Relaxed structures: Pm-3m BaMoO3(100) on Fm-3m TiC(100)

5 cells of BaMoO3(100) on 9 of TiC(100), with [02-1] along [011]; the film is strained by +1.8% and +1.8% in the plane and −1.0% along its normal. The learned potential PET-MAD placed the film on the substrate, for up to three pairs of terminations. DFT then relaxed up to 6 Å on each side of the interface, with the rest of the substrate held and the rest of the film rigid, and the same atoms of each slab alone.

The interface (15 Ba, 54 C, 15 Mo, 45 O and 54 Ti atoms), relaxed in r2SCAN+rVV10:
183
Lattice="9.1767 0 0 0 9.1767 0 0 0 38.4" pbc="T T F"
C -0.001 0 7.691
C 3.058 0 7.691
C 6.117 0 7.691
C -0.001 3.059 7.691
C 3.058 3.059 7.691
C 6.117 3.059 7.691
C -0.001 6.118 7.691
C 3.058 6.118 7.691
C 6.117 6.118 7.691
Ti 1.528 1.53 7.792
Ti 4.587 1.53 7.792
Ti 7.646 1.53 7.792
Ti 1.528 4.589 7.792
Ti 4.587 4.589 7.792
Ti 7.646 4.589 7.792
Ti 1.528 7.648 7.792
Ti 4.587 7.648 7.792
Ti 7.646 7.648 7.792
Ti 3.058 0.002 9.881
Ti 6.117 0.002 9.881
Ti 9.176 0.002 9.881
C 1.528 1.529 9.864
C 4.587 1.529 9.864
C 7.645 1.529 9.864
Ti 3.058 3.061 9.881
Ti 6.117 3.061 9.881
Ti 9.176 3.061 9.881
C 1.528 4.588 9.864
C 4.587 4.588 9.864
C 7.645 4.588 9.864
Ti 3.058 6.12 9.881
Ti 6.117 6.12 9.881
Ti 9.176 6.12 9.881
C 1.528 7.647 9.864
C 4.587 7.647 9.864
C 7.645 7.647 9.864
C 0 -0.001 12.017
C 3.058 -0.001 12.017
C 6.117 -0.001 12.017
Ti 1.528 1.532 12.025
Ti 4.587 1.532 12.025
Ti 7.646 1.532 12.025
C 0 3.058 12.017
C 3.058 3.058 12.017
C 6.117 3.058 12.017
Ti 1.528 4.591 12.025
Ti 4.587 4.591 12.025
Ti 7.646 4.591 12.025
C 0 6.117 12.017
C 3.058 6.117 12.017
C 6.117 6.117 12.017
Ti 1.528 7.65 12.025
Ti 4.587 7.65 12.025
Ti 7.646 7.65 12.025
Ti 0.001 0.011 14.178
Ti 3.054 0.007 14.193
Ti 6.112 0.002 14.18
C 1.528 1.539 14.195
C 4.585 1.534 14.18
C 7.657 1.53 14.18
Ti 0.007 3.049 14.188
Ti 3.055 3.063 14.191
Ti 6.117 3.057 14.181
C 1.53 4.589 14.203
C 4.585 4.594 14.192
C 7.643 4.583 14.179
Ti -0.001 6.114 14.171
Ti 3.058 6.122 14.184
Ti 6.103 6.119 14.176
C 4.578 7.648 14.182
C 7.64 7.648 14.173
C 1.528 7.653 14.185
C 6.11 0.001 16.322
Ti 4.594 1.531 16.317
Ti 7.66 1.511 16.337
C 6.126 3.054 16.326
Ti 1.53 4.598 16.341
Ti 4.593 4.591 16.335
Ti 7.633 4.569 16.303
C 6.095 6.119 16.347
C 9.161 6.106 16.303
Ti 1.518 7.66 16.315
Ti 4.571 7.666 16.347
Ti 7.624 7.653 16.284
C 0.005 0.002 16.352
C 3.049 0.015 16.354
Ti 1.544 1.552 16.384
C 0.01 3.06 16.392
C 3.064 3.084 16.375
C 3.049 6.124 16.371
C 4.617 1.541 18.439
Ti 6.187 2.999 18.446
Ti 9.031 6.142 18.358
C 7.602 7.62 18.423
Ti 3.051 0.093 18.523
C 7.679 1.454 18.501
Ti 3.196 3.077 18.51
C 7.611 4.566 18.472
Ti 6.147 6.14 18.46
Ti 3.006 6.226 18.471
C 1.484 7.654 18.498
C 4.553 7.688 18.542
Ti 0.008 9.049 18.485
Ti 6.086 9.165 18.468
C 1.576 1.586 18.596
Ti 9.171 3.05 18.552
C 4.641 4.611 18.583
C 1.489 4.684 18.681
Mo 7.623 1.129 20.481
Mo 5.21 4.235 20.482
Mo 1.294 5.559 20.51
O 8.755 6.053 20.489
Mo 2.008 2.027 20.616
O 0.023 2.425 20.578
O 5.604 6.138 20.647
Mo 4.411 7.898 20.572
O 8.966 9.025 20.566
O 6.044 9.091 20.638
O 3.066 0.332 20.662
O 6.473 2.76 20.699
O 2.926 6.538 20.699
O 3.77 3.057 20.759
O 1.622 3.994 21.376
Ba 7.22 7.153 22.416
Ba 5 1.498 22.715
Ba 1.435 8.716 22.712
O 7.761 0.786 22.805
Ba 8.645 3.464 22.816
O 5.92 4.314 22.833
O 4.298 7.91 22.778
O 2.265 2.104 22.87
O 0.669 6.136 22.857
Ba 3.352 5.183 23.015
O 8.773 7.957 24.738
O 3.275 0.555 24.826
Mo 7.83 0.632 24.763
O 0.467 1.502 24.825
Mo 2.309 2.361 24.774
O 6.91 2.459 24.82
O 4.169 3.314 24.797
O 1.417 4.234 24.788
Mo 6.019 4.299 24.78
O 7.856 5.227 24.771
Mo 0.518 6.099 24.78
O 5.131 6.117 24.848
O 2.371 7.015 24.822
Mo 4.24 7.944 24.783
O 6.04 8.878 24.785
Ba 5.099 1.512 26.736
Ba 8.77 3.348 26.736
Ba 3.264 5.183 26.736
Ba 6.934 7.018 26.736
Ba 1.428 8.854 26.736
O 7.855 0.597 26.758
O 2.349 2.433 26.758
O 6.02 4.268 26.758
O 0.513 6.103 26.758
O 4.184 7.939 26.758
O 3.267 0.596 28.782
Mo 7.854 0.597 28.769
O 0.513 1.515 28.783
Mo 2.348 2.432 28.769
O 6.938 2.432 28.782
O 4.184 3.35 28.783
O 1.431 4.267 28.782
Mo 6.018 4.267 28.769
O 7.854 5.186 28.783
Mo 0.512 6.103 28.769
O 5.102 6.102 28.782
O 2.348 7.021 28.783
Mo 4.183 7.938 28.769
O 8.773 7.938 28.782
O 6.019 8.856 28.783
Ba 5.102 1.515 30.628
Ba 8.773 3.35 30.628
Ba 3.267 5.185 30.628
Ba 6.937 7.021 30.628
Ba 1.431 8.856 30.628
O 7.855 0.593 30.746
O 2.349 2.429 30.746
O 6.02 4.264 30.746
O 0.514 6.099 30.746
O 4.185 7.935 30.746

The strained slab of Pm-3m BaMoO3(100) alone (15 Ba, 15 Mo and 45 O atoms), relaxed in r2SCAN+rVV10:
75
Lattice="9.1767 0 0 0 9.1767 0 0 0 23.04" pbc="T T F"
O 3.246 0.604 6.567
Mo 7.833 0.601 6.627
O 0.495 1.523 6.566
Mo 2.327 2.437 6.627
O 6.916 2.439 6.567
O 4.166 3.358 6.566
O 1.41 4.275 6.567
Mo 5.998 4.272 6.627
O 7.836 5.193 6.566
Mo 0.492 6.107 6.627
O 5.081 6.11 6.567
O 2.33 7.029 6.566
Mo 4.163 7.943 6.627
O 8.751 7.945 6.567
O 6.001 8.864 6.566
Ba 5.082 1.521 8.455
Ba 8.753 3.357 8.455
Ba 3.247 5.192 8.455
Ba 6.918 7.027 8.455
Ba 1.412 8.863 8.455
O 7.835 0.604 8.562
O 2.329 2.44 8.562
O 6 4.275 8.562
O 0.494 6.11 8.562
O 4.165 7.946 8.562
O 3.247 0.603 10.54
Mo 7.835 0.604 10.549
O 0.494 1.521 10.54
Mo 2.329 2.439 10.549
O 6.917 2.439 10.54
O 4.165 3.356 10.54
O 1.411 4.274 10.54
Mo 6 4.274 10.549
O 7.835 5.192 10.54
Mo 0.494 6.11 10.549
O 5.082 6.109 10.54
O 2.329 7.027 10.54
Mo 4.165 7.945 10.549
O 8.753 7.945 10.54
O 6 8.862 10.54
O 7.836 0.604 12.508
Ba 5.08 1.519 12.486
O 2.33 2.44 12.508
Ba 8.751 3.355 12.486
O 6.001 4.275 12.508
Ba 3.245 5.19 12.486
O 0.495 6.11 12.508
Ba 6.916 7.025 12.486
O 4.165 7.946 12.508
Ba 1.41 8.861 12.486
O 3.248 0.603 14.532
Mo 7.835 0.604 14.518
O 0.494 1.522 14.533
Mo 2.329 2.439 14.518
O 6.919 2.438 14.532
O 4.165 3.357 14.533
O 1.413 4.274 14.532
Mo 6 4.274 14.518
O 7.836 5.193 14.533
Mo 0.494 6.11 14.518
O 5.083 6.109 14.532
O 2.33 7.028 14.533
Mo 4.164 7.945 14.518
O 8.754 7.944 14.532
O 6 8.863 14.533
Ba 5.083 1.521 16.378
Ba 8.754 3.357 16.378
Ba 3.248 5.192 16.378
Ba 6.918 7.027 16.378
Ba 1.413 8.863 16.378
O 7.837 0.6 16.496
O 2.33 2.436 16.496
O 6.001 4.271 16.496
O 0.495 6.106 16.496
O 4.166 7.941 16.496

The interface (15 Ba, 54 C, 15 Mo, 45 O and 54 Ti atoms), relaxed in r2SCAN+rVV10:
183
Lattice="9.1767 0 0 0 9.1767 0 0 0 38.4" pbc="T T F"
C -0.001 0 7.276
C 3.058 0 7.276
C 6.117 0 7.276
C -0.001 3.059 7.276
C 3.058 3.059 7.276
C 6.117 3.059 7.276
C -0.001 6.118 7.276
C 3.058 6.118 7.276
C 6.117 6.118 7.276
Ti 1.528 1.53 7.377
Ti 4.587 1.53 7.377
Ti 7.646 1.53 7.377
Ti 1.528 4.589 7.377
Ti 4.587 4.589 7.377
Ti 7.646 4.589 7.377
Ti 1.528 7.648 7.377
Ti 4.587 7.648 7.377
Ti 7.646 7.648 7.377
C 1.528 1.529 9.45
C 4.587 1.529 9.45
C 7.645 1.529 9.45
C 1.528 4.588 9.45
C 4.587 4.588 9.45
C 7.645 4.588 9.45
C 1.528 7.647 9.45
C 4.587 7.647 9.45
C 7.645 7.647 9.45
Ti 3.058 0.002 9.466
Ti 6.117 0.002 9.466
Ti 9.176 0.002 9.466
Ti 3.058 3.061 9.466
Ti 6.117 3.061 9.466
Ti 9.176 3.061 9.466
Ti 3.058 6.12 9.466
Ti 6.117 6.12 9.466
Ti 9.176 6.12 9.466
C 0 -0.001 11.603
C 3.058 -0.001 11.603
C 6.117 -0.001 11.603
Ti 1.528 1.532 11.61
Ti 4.587 1.532 11.61
Ti 7.646 1.532 11.61
C 0 3.058 11.603
C 3.058 3.058 11.603
C 6.117 3.058 11.603
Ti 1.528 4.591 11.61
Ti 4.587 4.591 11.61
Ti 7.646 4.591 11.61
C 0 6.117 11.603
C 3.058 6.117 11.603
C 6.117 6.117 11.603
Ti 1.528 7.65 11.61
Ti 4.587 7.65 11.61
Ti 7.646 7.65 11.61
Ti 0 0.001 13.756
Ti 3.058 0.001 13.761
Ti 6.116 0.001 13.756
C 1.528 1.531 13.778
C 4.587 1.53 13.778
C 7.647 1.531 13.78
Ti 0 3.06 13.761
Ti 3.058 3.06 13.754
Ti 6.117 3.059 13.761
C 1.53 4.59 13.778
C 4.588 4.588 13.778
C 7.646 4.588 13.78
Ti 0 6.118 13.756
Ti 3.059 6.118 13.761
Ti 6.117 6.118 13.756
C 1.53 7.647 13.78
C 4.587 7.649 13.78
C 7.646 7.648 13.773
C 0.004 0.002 15.931
C 6.115 0.005 15.931
Ti 1.523 1.53 15.901
Ti 4.588 1.524 15.901
Ti 7.648 1.539 15.903
C 3.058 3.059 15.92
Ti 1.529 4.595 15.901
Ti 4.594 4.589 15.901
Ti 7.645 4.58 15.903
C 0.001 6.114 15.931
C 6.113 6.117 15.931
Ti 1.538 7.646 15.903
Ti 4.579 7.65 15.903
Ti 7.647 7.648 15.89
C 6.121 3.055 15.95
C 9.173 3.064 15.95
C 3.063 6.122 15.95
C 3.054 9.174 15.95
Ti 3.058 3.059 17.932
Ti 3.041 0.011 18.024
Ti 6.107 3.042 18.023
Ti 0.01 3.077 18.023
Ti 3.075 6.107 18.023
Ti 6.119 6.127 17.967
Ti 9.167 6.121 17.967
Ti 6.126 9.175 17.967
Ti 9.174 9.168 17.967
C 1.521 1.547 18.146
C 4.571 1.523 18.146
C 1.546 4.596 18.146
C 4.595 4.572 18.146
C 7.646 7.648 18.084
C 7.657 1.518 18.174
C 7.637 4.601 18.174
C 1.517 7.638 18.174
C 4.599 7.658 18.174
Ba 3.066 3.061 21.127
Ba 8.527 1.242 21.189
Ba 6.779 4.875 21.19
Ba 1.246 6.774 21.19
Ba 4.88 8.52 21.189
O 2.201 0.267 21.312
O 5.856 2.196 21.312
O 0.273 3.922 21.313
O 3.928 5.85 21.312
O 7.654 7.647 21.339
Mo 2.152 0.319 23.203
O 6.728 0.312 23.224
O 3.984 1.236 23.216
O 1.243 2.139 23.216
Mo 5.804 2.145 23.203
O 7.653 3.058 23.25
Mo 0.325 3.972 23.204
O 4.887 3.978 23.216
O 2.145 4.881 23.216
Mo 3.977 5.799 23.204
O 8.579 5.806 23.225
O 5.811 6.722 23.225
O 3.065 7.647 23.25
Mo 7.653 7.647 23.206
O 0.318 8.573 23.225
O 2.145 0.316 25.223
Ba 8.568 1.225 25.207
O 5.807 2.139 25.223
Ba 3.065 3.059 25.215
O 0.321 3.978 25.223
Ba 6.738 4.892 25.207
O 3.983 5.802 25.223
Ba 1.231 6.732 25.207
O 7.652 7.647 25.224
Ba 4.898 8.562 25.208
Mo 2.147 0.305 27.188
O 6.737 0.307 27.193
O 3.983 1.223 27.194
O 1.231 2.142 27.193
Mo 5.817 2.141 27.188
O 7.653 3.059 27.194
Mo 0.311 3.976 27.188
O 4.902 3.977 27.193
O 2.147 4.894 27.194
Mo 3.982 5.811 27.188
O 8.572 5.813 27.193
O 5.818 6.729 27.194
O 3.066 7.648 27.193
Mo 7.653 7.647 27.188
O 0.312 8.565 27.194
O 2.147 0.304 29.182
O 5.817 2.139 29.182
O 0.311 3.974 29.182
O 3.982 5.81 29.182
O 7.653 7.645 29.182
Ba 8.57 1.223 29.268
Ba 3.064 3.058 29.268
Ba 6.735 4.894 29.268
Ba 1.229 6.729 29.268
Ba 4.899 8.564 29.268
Mo 2.152 0.307 31.095
Mo 5.822 2.143 31.095
Mo 0.316 3.978 31.095
Mo 3.987 5.813 31.095
Mo 7.658 7.649 31.095
O 6.736 0.308 31.18
O 3.978 1.222 31.177
O 1.23 2.143 31.18
O 7.649 3.058 31.177
O 4.901 3.979 31.18
O 2.143 4.893 31.177
O 8.572 5.814 31.18
O 5.814 6.728 31.177
O 3.066 7.649 31.18
O 0.308 8.563 31.177

The strained slab of Pm-3m BaMoO3(100) alone (15 Ba, 15 Mo and 45 O atoms), relaxed in r2SCAN+rVV10:
75
Lattice="9.1767 0 0 0 9.1767 0 0 0 23.04" pbc="T T F"
O 2.148 0.305 6.547
O 5.818 2.14 6.547
O 0.313 3.976 6.547
O 3.982 5.812 6.547
O 7.654 7.647 6.546
Ba 8.569 1.223 6.68
Ba 3.064 3.059 6.68
Ba 6.735 4.895 6.68
Ba 1.23 6.729 6.68
Ba 4.899 8.566 6.68
Mo 2.147 0.306 8.528
O 6.736 0.306 8.53
O 3.982 1.224 8.53
O 1.229 2.141 8.529
Mo 5.818 2.142 8.528
O 7.653 3.059 8.529
Mo 0.312 3.976 8.528
O 4.901 3.977 8.529
O 2.147 4.894 8.53
Mo 3.983 5.812 8.528
O 8.571 5.812 8.529
O 5.818 6.73 8.53
O 3.065 7.647 8.53
Mo 7.653 7.647 8.527
O 0.311 8.565 8.53
O 2.146 0.306 10.544
O 5.817 2.142 10.544
O 0.311 3.977 10.544
O 3.982 5.812 10.544
O 7.652 7.648 10.544
Ba 8.57 1.224 10.563
Ba 3.064 3.059 10.563
Ba 6.735 4.895 10.563
Ba 1.229 6.73 10.563
Ba 4.9 8.565 10.563
Mo 2.147 0.306 12.503
O 6.737 0.308 12.508
O 3.982 1.224 12.509
O 1.231 2.143 12.508
Mo 5.817 2.142 12.503
O 7.653 3.06 12.509
Mo 0.311 3.977 12.503
O 4.901 3.978 12.508
O 2.147 4.895 12.509
Mo 3.982 5.812 12.503
O 8.572 5.814 12.508
O 5.818 6.731 12.509
O 3.066 7.649 12.508
Mo 7.652 7.648 12.503
O 0.312 8.566 12.509
O 2.147 0.305 14.497
O 5.817 2.14 14.497
O 0.311 3.975 14.497
O 3.982 5.811 14.497
O 7.653 7.646 14.497
Ba 8.57 1.224 14.583
Ba 3.064 3.059 14.583
Ba 6.735 4.895 14.583
Ba 1.229 6.73 14.583
Ba 4.899 8.565 14.583
Mo 2.151 0.308 16.41
Mo 5.822 2.143 16.41
Mo 0.316 3.979 16.41
Mo 3.987 5.814 16.41
Mo 7.657 7.65 16.41
O 6.736 0.309 16.495
O 3.978 1.223 16.492
O 1.23 2.144 16.495
O 7.649 3.058 16.492
O 4.901 3.98 16.495
O 2.143 4.894 16.492
O 8.571 5.815 16.495
O 5.814 6.729 16.492
O 3.065 7.65 16.495
O 0.308 8.565 16.492
